Relaxed point defects in Hf3Ni4Sb4 (I-42m)

Each is one defect in a periodic cell, named by the atoms that it adds and removes. Nearby atoms may have rearranged, and its site needn't be the most stable one. Unless it was free, the lattice is the bulk crystal's, which may come from another functional.

One Ni vacancy (Hf18Ni23Sb24), relaxed in r2SCAN:
65
Lattice="3.0202 -9.0607 -5.9658 -9.0607 3.0202 -5.9658 21.1417 3.0202 5.9658" pbc="T T T"
Sb -0.011 -6.039 -9.096
Hf -3.082 -5.966 -9.018
Hf -5.966 -3.082 -9.019
Sb -3.017 -3.017 -8.795
Ni 1.449 -7.485 -7.499
Ni -1.452 -4.606 -7.512
Ni 4.61 -4.591 -7.499
Ni -4.607 -1.453 -7.511
Hf 0.001 -6.036 -5.963
Sb 3.007 -5.98 -5.969
Sb 9.039 -6.04 -5.965
Sb -0.004 -3.019 -5.959
Sb 6.049 -3.039 -5.965
Sb 12.078 -3.018 -5.961
Hf -6.038 0 -5.962
Sb -3.021 -0.003 -5.96
Hf 0.001 0.002 -5.963
Hf 5.961 -6.12 -5.886
Ni 1.445 -4.587 -4.409
Ni 7.47 -4.612 -4.436
Ni 13.531 -4.589 -4.426
Ni -1.445 -1.444 -4.421
Ni 4.598 -1.449 -4.419
Ni 10.636 -1.442 -4.423
Ni -4.586 1.446 -4.41
Ni 1.447 1.449 -4.416
Sb 3.02 -3.031 -3.129
Sb 9.057 -3.024 -3.14
Sb 15.109 -3.014 -3.111
Sb 3.02 3.021 -3.11
Hf 9.064 -6.041 -2.98
Hf 15.107 -6.034 -2.98
Hf 6.038 -3.018 -2.98
Hf 12.085 -3.017 -2.98
Hf 3.023 -0.003 -2.976
Hf 9.065 0 -2.985
Hf -0.002 3.025 -2.976
Hf 6.042 3.027 -2.986
Sb 12.089 -6.036 -2.829
Sb 0.003 0.004 -2.829
Sb 6.044 0.008 -2.83
Sb 12.1 0.003 -2.833
Ni 10.507 -4.463 -1.54
Ni 16.561 -4.463 -1.54
Ni 1.574 -1.572 -1.532
Ni 7.615 -1.576 -1.541
Ni 13.664 -1.561 -1.544
Ni 4.466 1.588 -1.534
Ni 10.508 1.573 -1.54
Ni 7.608 4.47 -1.537
Sb 12.085 -3.007 0.004
Hf 15.104 -3.024 0.009
Sb 18.122 -3.019 -0.018
Sb 3.079 -0.013 -0.003
Sb 9.063 0.002 0.003
Sb 15.101 -0.001 -0.017
Hf 9.058 3.024 0.003
Sb 12.08 3.017 0.005
Ni 16.55 -1.573 1.538
Ni 7.613 1.579 1.548
Ni 13.659 1.575 1.545
Sb 18.121 0.001 2.836
Hf 21.142 0.006 2.993
Hf 18.126 3.021 2.993
Sb 15.104 3.041 3.132
